Relaxed structures: Cmc21 ZrGeTe4(010) on P-4m2 AlInP2(100) [zincblende (110)]

3 cells of ZrGeTe4(010) on 6 of AlInP2(100), with [10-1] along [010]; the film is strained by +2.1% and +0.6% in the plane and −1.1% along its normal. The learned potential PET-MAD placed the film on the substrate, for up to three pairs of terminations. DFT then relaxed up to 6 Å on each side of the interface, with the rest of the substrate held and the rest of the film rigid, and the same atoms of each slab alone.

The interface (30 Al, 18 Ge, 30 In, 60 P, 72 Te and 18 Zr atoms), relaxed in r2SCAN+rVV10:
228
Lattice="-11.9988 0 0 -3.9996 -11.3759 0 0 0 57.6" pbc="T T F"
P -14.004 -7.439 6.943
P -10.004 -7.439 6.943
P -6.004 -7.439 6.943
P -10.004 -1.75 6.943
P -6.004 -1.75 6.943
P -2.005 -1.75 6.943
In -12.005 -6.11 7.525
In -8.005 -6.11 7.525
In -4.005 -6.11 7.525
In -12.005 -0.422 7.525
In -8.005 -0.422 7.525
In -4.005 -0.422 7.525
Al -13.998 -8.556 9.031
Al -9.998 -8.556 9.031
Al -5.999 -8.556 9.031
Al -9.998 -2.868 9.031
Al -5.999 -2.868 9.031
Al -1.999 -2.868 9.031
P -11.999 -9.848 9.081
P -8 -9.848 9.081
P -4 -9.848 9.081
P -11.999 -4.16 9.081
P -8 -4.16 9.081
P -4 -4.16 9.081
P -13.997 -7.271 11.074
P -9.998 -7.271 11.074
P -5.998 -7.271 11.074
In -11.996 -5.705 11.121
In -7.997 -5.705 11.121
In -3.997 -5.705 11.121
P -9.998 -1.583 11.074
P -5.998 -1.583 11.074
P -1.999 -1.583 11.074
In -11.997 -0.018 11.121
In -7.997 -0.018 11.121
In -3.997 -0.018 11.121
P -11.999 -9.826 13.089
P -7.999 -9.826 13.089
P -4 -9.826 13.089
Al -13.999 -8.532 13.089
Al -9.999 -8.532 13.089
Al -5.999 -8.532 13.089
P -11.999 -4.138 13.089
P -7.999 -4.138 13.089
P -4 -4.138 13.089
Al -9.999 -2.844 13.089
Al -5.999 -2.844 13.089
Al -2 -2.844 13.089
P -13.999 -7.238 15.089
P -9.999 -7.238 15.089
P -5.999 -7.238 15.089
In -11.999 -5.688 15.089
In -7.999 -5.688 15.089
In -4 -5.688 15.089
P -9.999 -1.55 15.089
P -5.999 -1.55 15.089
P -2 -1.55 15.089
In -7.999 0 15.089
In -4 0 15.089
In 0 0 15.089
P -11.999 -9.826 17.089
P -7.999 -9.826 17.089
P -4 -9.826 17.089
Al -13.999 -8.532 17.089
Al -9.999 -8.532 17.089
Al -5.999 -8.532 17.089
P -11.999 -4.138 17.089
P -7.999 -4.138 17.089
P -4 -4.138 17.089
Al -9.999 -2.844 17.089
Al -5.999 -2.844 17.089
Al -2 -2.844 17.089
P -13.999 -7.238 19.088
P -9.999 -7.238 19.088
P -5.999 -7.238 19.088
In -11.999 -5.688 19.088
In -7.999 -5.688 19.088
In -4 -5.688 19.088
P -9.999 -1.55 19.088
P -5.999 -1.55 19.088
P -2 -1.55 19.088
In -7.999 0 19.088
In -4 0 19.088
In 0 0 19.088
Al -9.97 -8.569 21.044
P -7.985 -9.879 21.129
P -11.992 -9.837 21.107
P -4 -9.846 21.12
Al -13.996 -8.551 21.058
Al -6.011 -8.553 21.069
P -7.998 -4.163 21.131
P -11.998 -4.129 21.09
P -4.018 -4.15 21.107
Al -9.986 -2.837 21.075
Al -6.011 -2.833 21.075
Al -2.017 -2.84 21.083
P -9.934 -7.255 23.017
P -14.016 -7.193 23
In -11.946 -5.752 23.049
P -6.009 -7.252 23.077
P -9.965 -1.497 23.066
P -6.032 -1.482 23.053
P -2.006 -1.527 23.088
In -12.012 -11.259 23.235
In -8.008 -11.348 23.244
In -4.021 -5.656 23.178
In -7.98 -5.645 23.235
In -11.999 -0.004 23.163
Al -10.037 -8.879 24.693
Al -9.908 -3.208 24.661
Al -5.992 -3.189 24.65
Al -1.956 -3.194 24.749
Al -6.206 -8.842 24.786
Al -13.953 -8.568 24.885
P -11.876 -4.344 25.127
P -4.038 -9.747 25.179
P -4.016 -4.238 25.253
P -8.103 -9.982 25.439
P -12.03 -9.858 25.375
P -7.949 -4.248 25.386
Te -15.132 -11.083 27.18
Te -14.207 -6.99 27.262
Te -1.265 -2.969 27.355
Te -4.568 -6.134 28.428
Te -6.018 -9.748 28.772
Te -3.443 -2.147 28.797
Te -11.186 -5.806 28.916
Te -9.783 -2.042 28.916
Te -12.406 -9.637 28.982
Zr -3.358 -8.741 29.381
Zr -0.726 -0.882 29.407
Zr -2.084 -4.837 29.492
Te -7.912 -6.948 30.542
Te -6.573 -3.192 30.54
Te -9.255 -10.756 30.561
Ge -11.453 -7.827 30.699
Ge -10.172 -4.066 30.696
Ge -8.745 -0.283 30.701
Ge -5.479 -7.902 31.282
Ge -2.8 -0.215 31.316
Te -13.95 -7.034 31.434
Ge -4.147 -4.075 31.376
Te -12.621 -3.164 31.427
Te -15.209 -10.812 31.488
Zr -9.38 -8.559 32.562
Zr -8.047 -4.782 32.569
Zr -6.713 -1.007 32.573
Te -6.514 -9.613 33.092
Te -5.181 -5.821 33.092
Te -3.848 -2.029 33.092
Te -11.999 -9.777 33.425
Te -10.665 -5.985 33.425
Te -9.332 -2.193 33.425
Te -9.737 -10.583 34.739
Te -8.404 -6.791 34.739
Te -7.071 -2.999 34.739
Te -3.066 -8.682 35.322
Te -1.733 -4.89 35.322
Te -0.4 -1.098 35.322
Te -5.336 -7.898 36.637
Te -4.003 -4.106 36.637
Te -2.67 -0.314 36.637
Te -11.842 -7.706 36.968
Te -10.509 -3.915 36.968
Te -9.176 -0.123 36.968
Zr -4.053 -10.466 37.498
Zr -2.72 -6.674 37.498
Zr -1.386 -2.882 37.498
Te -8.57 -8.872 38.584
Te -7.237 -5.08 38.584
Te -5.904 -1.288 38.584
Ge -12.13 -9.744 38.713
Ge -10.796 -5.952 38.713
Ge -9.463 -2.16 38.713
Ge -6.137 -9.758 39.388
Ge -4.804 -5.967 39.388
Ge -3.471 -2.175 39.388
Te -14.569 -8.869 39.519
Te -13.236 -5.077 39.519
Te -11.902 -1.285 39.519
Zr -10.053 -10.465 40.603
Zr -8.72 -6.673 40.603
Zr -7.386 -2.881 40.603
Te -5.848 -7.717 41.131
Te -4.514 -3.925 41.131
Te -3.181 -0.133 41.131
Te -11.332 -7.881 41.465
Te -9.999 -4.089 41.465
Te -8.666 -0.297 41.465
Te -9.07 -8.687 42.779
Te -7.737 -4.895 42.779
Te -6.404 -1.103 42.779
Te -3.733 -10.578 43.362
Te -2.4 -6.786 43.362
Te -1.066 -2.994 43.362
Te -6.003 -9.793 44.677
Te -4.67 -6.002 44.677
Te -3.337 -2.21 44.677
Te -12.509 -9.602 45.008
Te -11.176 -5.81 45.008
Te -9.842 -2.018 45.008
Zr -3.386 -8.57 45.538
Zr -2.053 -4.778 45.538
Zr -0.72 -0.986 45.538
Te -9.237 -10.764 46.575
Te -7.904 -6.972 46.575
Te -6.57 -3.18 46.575
Ge -11.472 -7.836 46.742
Ge -10.139 -4.044 46.742
Ge -8.806 -0.252 46.742
Ge -5.473 -7.835 47.394
Ge -4.14 -4.043 47.394
Ge -2.807 -0.251 47.394
Te -15.234 -10.76 47.557
Te -13.9 -6.968 47.557
Te -12.567 -3.176 47.557
Zr -9.402 -8.572 48.597
Zr -8.069 -4.78 48.597
Zr -6.735 -0.989 48.597
Te -6.494 -9.605 49.141
Te -5.161 -5.813 49.141
Te -3.828 -2.021 49.141
Te -11.999 -9.784 49.508
Te -10.666 -5.992 49.508
Te -9.332 -2.2 49.508
Te -9.68 -10.612 50.705
Te -8.347 -6.82 50.705
Te -7.014 -3.028 50.705

The strained slab of Cmc21 ZrGeTe4(010) alone (18 Ge, 72 Te and 18 Zr atoms), relaxed in r2SCAN+rVV10:
108
Lattice="-11.9988 0 0 -3.9996 -11.3759 0 0 0 38.4" pbc="T T F"
Te -15.681 -10.608 7.505
Te -14.348 -6.816 7.505
Te -13.014 -3.024 7.505
Te -5.982 -9.798 8.728
Te -4.648 -6.006 8.728
Te -3.315 -2.214 8.728
Te -12.501 -9.596 9.088
Te -11.168 -5.803 9.087
Te -9.835 -2.013 9.087
Zr -3.387 -8.58 9.647
Zr -2.053 -4.788 9.647
Zr -0.72 -0.996 9.647
Te -9.23 -10.764 10.693
Te -7.897 -6.971 10.693
Te -6.564 -3.18 10.693
Ge -11.44 -7.838 10.829
Ge -10.107 -4.047 10.829
Ge -8.774 -0.256 10.828
Ge -5.458 -7.849 11.501
Ge -4.124 -4.057 11.501
Ge -2.791 -0.265 11.502
Te -15.216 -10.773 11.659
Te -13.883 -6.981 11.659
Te -12.55 -3.188 11.659
Zr -9.382 -8.572 12.71
Zr -8.049 -4.78 12.71
Zr -6.716 -0.988 12.71
Te -6.507 -9.611 13.238
Te -5.174 -5.819 13.238
Te -3.841 -2.027 13.238
Te -11.991 -9.775 13.571
Te -10.658 -5.983 13.571
Te -9.325 -2.191 13.571
Te -9.73 -10.582 14.885
Te -8.397 -6.79 14.885
Te -7.063 -2.998 14.885
Te -3.059 -8.68 15.468
Te -1.726 -4.888 15.468
Te -0.393 -1.096 15.468
Te -5.329 -7.896 16.783
Te -3.996 -4.104 16.783
Te -2.663 -0.312 16.783
Te -11.835 -7.705 17.114
Te -10.502 -3.913 17.114
Te -9.168 -0.121 17.114
Zr -4.046 -10.464 17.644
Zr -2.712 -6.672 17.644
Zr -1.379 -2.88 17.644
Te -8.563 -8.87 18.73
Te -7.23 -5.078 18.73
Te -5.897 -1.286 18.73
Ge -12.123 -9.743 18.859
Ge -10.789 -5.951 18.859
Ge -9.456 -2.159 18.859
Ge -6.13 -9.757 19.534
Ge -4.797 -5.965 19.534
Ge -3.463 -2.173 19.534
Te -14.562 -8.867 19.665
Te -13.228 -5.075 19.665
Te -11.895 -1.284 19.665
Zr -10.046 -10.463 20.749
Zr -8.712 -6.671 20.749
Zr -7.379 -2.88 20.749
Te -5.84 -7.715 21.277
Te -4.507 -3.923 21.277
Te -3.174 -0.131 21.277
Te -11.325 -7.879 21.611
Te -9.992 -4.087 21.611
Te -8.658 -0.295 21.611
Te -9.063 -8.686 22.925
Te -7.73 -4.894 22.925
Te -6.397 -1.102 22.925
Te -3.725 -10.576 23.508
Te -2.392 -6.784 23.508
Te -1.059 -2.992 23.508
Te -5.996 -9.792 24.822
Te -4.662 -6 24.822
Te -3.329 -2.208 24.822
Te -12.502 -9.601 25.154
Te -11.168 -5.809 25.154
Te -9.835 -2.017 25.154
Zr -3.379 -8.568 25.684
Zr -2.046 -4.776 25.684
Zr -0.713 -0.984 25.684
Te -9.23 -10.762 26.721
Te -7.896 -6.97 26.721
Te -6.563 -3.178 26.721
Ge -11.465 -7.834 26.888
Ge -10.132 -4.042 26.888
Ge -8.799 -0.25 26.888
Ge -5.466 -7.833 27.54
Ge -4.133 -4.041 27.54
Ge -2.8 -0.249 27.54
Te -15.226 -10.759 27.703
Te -13.893 -6.967 27.703
Te -12.56 -3.175 27.703
Zr -9.395 -8.571 28.743
Zr -8.061 -4.779 28.743
Zr -6.728 -0.987 28.743
Te -6.487 -9.604 29.287
Te -5.154 -5.812 29.287
Te -3.82 -2.02 29.287
Te -11.992 -9.782 29.654
Te -10.658 -5.99 29.654
Te -9.325 -2.198 29.654
Te -9.673 -10.61 30.851
Te -8.34 -6.818 30.851
Te -7.007 -3.026 30.851

The interface (30 Al, 18 Ge, 30 In, 60 P, 72 Te and 18 Zr atoms), relaxed in r2SCAN+rVV10:
228
Lattice="-11.9988 0 0 -3.9996 -11.3759 0 0 0 57.6" pbc="T T F"
P -12.002 -9.929 6.685
P -8.002 -9.929 6.685
P -4.002 -9.929 6.685
P -12.002 -4.241 6.685
P -8.002 -4.241 6.685
P -4.002 -4.241 6.685
Al -14.001 -8.902 7.359
Al -10.001 -8.902 7.359
Al -6.002 -8.902 7.359
Al -10.001 -3.214 7.359
Al -6.002 -3.214 7.359
Al -2.002 -3.214 7.359
In -11.997 -11.355 8.81
In -7.998 -11.355 8.81
In -3.998 -11.355 8.81
In -11.997 -5.667 8.81
In -7.998 -5.667 8.81
In -3.998 -5.667 8.81
P -13.998 -7.213 8.977
P -9.999 -7.213 8.977
P -5.999 -7.213 8.977
P -9.999 -1.525 8.977
P -5.999 -1.525 8.977
P -2 -1.525 8.977
P -11.998 -9.85 10.897
P -7.998 -9.85 10.897
P -3.999 -9.85 10.897
P -11.998 -4.162 10.897
P -7.998 -4.162 10.897
P -3.999 -4.162 10.897
Al -13.997 -8.547 10.954
Al -9.998 -8.547 10.954
Al -5.998 -8.547 10.954
Al -9.998 -2.859 10.954
Al -5.998 -2.859 10.954
Al -1.999 -2.859 10.954
P -13.999 -7.238 12.926
P -9.999 -7.238 12.926
P -5.999 -7.238 12.926
In -11.999 -5.688 12.926
In -7.999 -5.688 12.926
In -4 -5.688 12.926
P -9.999 -1.55 12.926
P -5.999 -1.55 12.926
P -2 -1.55 12.926
In -7.999 0 12.926
In -4 0 12.926
In 0 0 12.926
P -11.999 -9.826 14.926
P -7.999 -9.826 14.926
P -4 -9.826 14.926
Al -13.999 -8.532 14.926
Al -9.999 -8.532 14.926
Al -5.999 -8.532 14.926
P -11.999 -4.138 14.926
P -7.999 -4.138 14.926
P -4 -4.138 14.926
Al -9.999 -2.844 14.926
Al -5.999 -2.844 14.926
Al -2 -2.844 14.926
P -13.999 -7.238 16.926
P -9.999 -7.238 16.926
P -5.999 -7.238 16.926
In -11.999 -5.688 16.926
In -7.999 -5.688 16.926
In -4 -5.688 16.926
P -9.999 -1.55 16.926
P -5.999 -1.55 16.926
P -2 -1.55 16.926
In -7.999 0 16.926
In -4 0 16.926
In 0 0 16.926
P -11.999 -9.826 18.925
P -7.999 -9.826 18.925
P -4 -9.826 18.925
Al -13.999 -8.532 18.925
Al -9.999 -8.532 18.925
Al -5.999 -8.532 18.925
P -11.999 -4.138 18.925
P -7.999 -4.138 18.925
P -4 -4.138 18.925
Al -9.999 -2.844 18.925
Al -5.999 -2.844 18.925
Al -2 -2.844 18.925
In -12.016 -11.372 20.926
In -7.999 -11.366 20.918
In -4.013 -11.366 20.93
P -10.001 -7.256 20.909
P -5.997 -7.267 20.944
In -12.003 -5.703 20.904
In -7.996 -5.708 20.909
In -3.976 -5.733 20.892
P -10.013 -1.557 20.931
P -2.011 -1.557 20.935
P -6.001 -1.545 20.905
P -13.981 -7.291 20.954
Al -10.032 -8.521 22.937
P -3.961 -4.193 22.917
P -12.006 -4.101 22.9
P -7.987 -4.12 22.899
Al -5.944 -2.897 22.868
P -12.011 -9.851 22.984
P -8.018 -9.812 22.961
P -4.027 -9.82 22.98
Al -14.012 -8.537 23.026
Al -6.031 -8.496 23.017
Al -9.986 -2.825 22.97
Al -2.003 -2.823 22.977
In -12.131 -6.003 24.487
In -11.971 -0.398 24.544
In -3.938 -0.39 24.512
In -4.053 -6.082 24.561
In -8.03 -5.919 24.633
In -7.952 -0.429 24.566
P -10.082 -7.285 24.909
P -5.905 -1.821 24.935
P -14.043 -7.422 25.124
P -6.077 -7.393 25.117
P -9.98 -1.766 25.077
P -1.97 -1.757 25.097
Te -8.136 -4.521 27.555
Te -7.058 -0.564 27.603
Te -9.307 -8.394 27.772
Te -11.735 -7.467 28.749
Te -10.458 -3.696 28.747
Te -13.242 -11.175 29.041
Te -7.664 -11.055 29.204
Te -6.284 -7.272 29.205
Te -5.008 -3.446 29.151
Zr -7.912 -2.446 29.726
Zr -10.549 -9.99 29.826
Zr -9.193 -6.282 29.75
Te -3.066 -8.405 30.811
Te -1.727 -4.626 30.792
Te -0.406 -0.838 30.803
Ge -5.265 -5.472 30.923
Ge -3.944 -1.73 30.929
Ge -6.605 -9.29 30.95
Ge -12.635 -9.274 31.624
Ge -11.29 -5.507 31.604
Ge -9.966 -1.717 31.611
Te -7.718 -4.621 31.732
Te -9.028 -8.416 31.838
Te -6.395 -0.876 31.75
Zr -4.552 -10.019 32.823
Zr -3.212 -6.214 32.823
Zr -1.883 -2.441 32.821
Te -13.675 -11.054 33.355
Te -12.342 -7.262 33.355
Te -11.009 -3.47 33.355
Te -7.16 -11.218 33.688
Te -5.827 -7.426 33.688
Te -4.494 -3.634 33.688
Te -3.566 -8.233 35.002
Te -2.232 -4.441 35.002
Te -0.899 -0.649 35.002
Te -10.227 -10.123 35.585
Te -8.894 -6.332 35.585
Te -7.561 -2.54 35.585
Te -12.497 -9.339 36.9
Te -11.164 -5.547 36.9
Te -9.831 -1.755 36.9
Te -7.004 -9.148 37.231
Te -5.671 -5.356 37.231
Te -4.338 -1.564 37.231
Zr -9.88 -8.115 37.761
Zr -8.547 -4.324 37.761
Zr -7.214 -0.531 37.761
Te -3.732 -10.314 38.847
Te -2.399 -6.522 38.847
Te -1.066 -2.73 38.847
Ge -7.292 -11.186 38.976
Ge -5.958 -7.394 38.976
Ge -4.625 -3.602 38.976
Ge -13.298 -11.2 39.651
Ge -11.965 -7.408 39.651
Ge -10.631 -3.616 39.651
Te -9.731 -10.311 39.782
Te -8.398 -6.519 39.782
Te -7.064 -2.727 39.782
Zr -3.881 -8.115 40.866
Zr -2.548 -4.323 40.866
Zr -1.215 -0.531 40.866
Te -13.008 -9.158 41.394
Te -11.675 -5.366 41.394
Te -10.342 -1.574 41.394
Te -6.494 -9.322 41.728
Te -5.161 -5.53 41.728
Te -3.828 -1.738 41.728
Te -4.232 -10.129 43.042
Te -2.899 -6.337 43.042
Te -1.566 -2.545 43.042
Te -9.56 -8.227 43.625
Te -8.227 -4.436 43.625
Te -6.894 -0.644 43.625
Te -13.164 -11.235 44.94
Te -11.831 -7.443 44.94
Te -10.497 -3.651 44.94
Te -7.671 -11.044 45.271
Te -6.337 -7.252 45.271
Te -5.004 -3.46 45.271
Zr -10.547 -10.011 45.801
Zr -9.214 -6.219 45.801
Zr -7.881 -2.428 45.801
Te -3.066 -8.413 46.838
Te -1.732 -4.621 46.838
Te -0.399 -0.829 46.838
Ge -6.634 -9.277 47.005
Ge -5.301 -5.485 47.005
Ge -3.968 -1.693 47.005
Ge -12.634 -9.276 47.657
Ge -11.301 -5.484 47.657
Ge -9.968 -1.692 47.657
Te -9.062 -8.41 47.82
Te -7.729 -4.618 47.82
Te -6.396 -0.826 47.82
Zr -4.564 -10.014 48.86
Zr -3.231 -6.222 48.86
Zr -1.897 -2.43 48.86
Te -13.655 -11.047 49.404
Te -12.322 -7.255 49.404
Te -10.988 -3.463 49.404
Te -7.161 -11.225 49.771
Te -5.827 -7.433 49.771
Te -4.494 -3.641 49.771
Te -3.509 -8.261 50.968
Te -2.176 -4.469 50.968
Te -0.843 -0.677 50.968
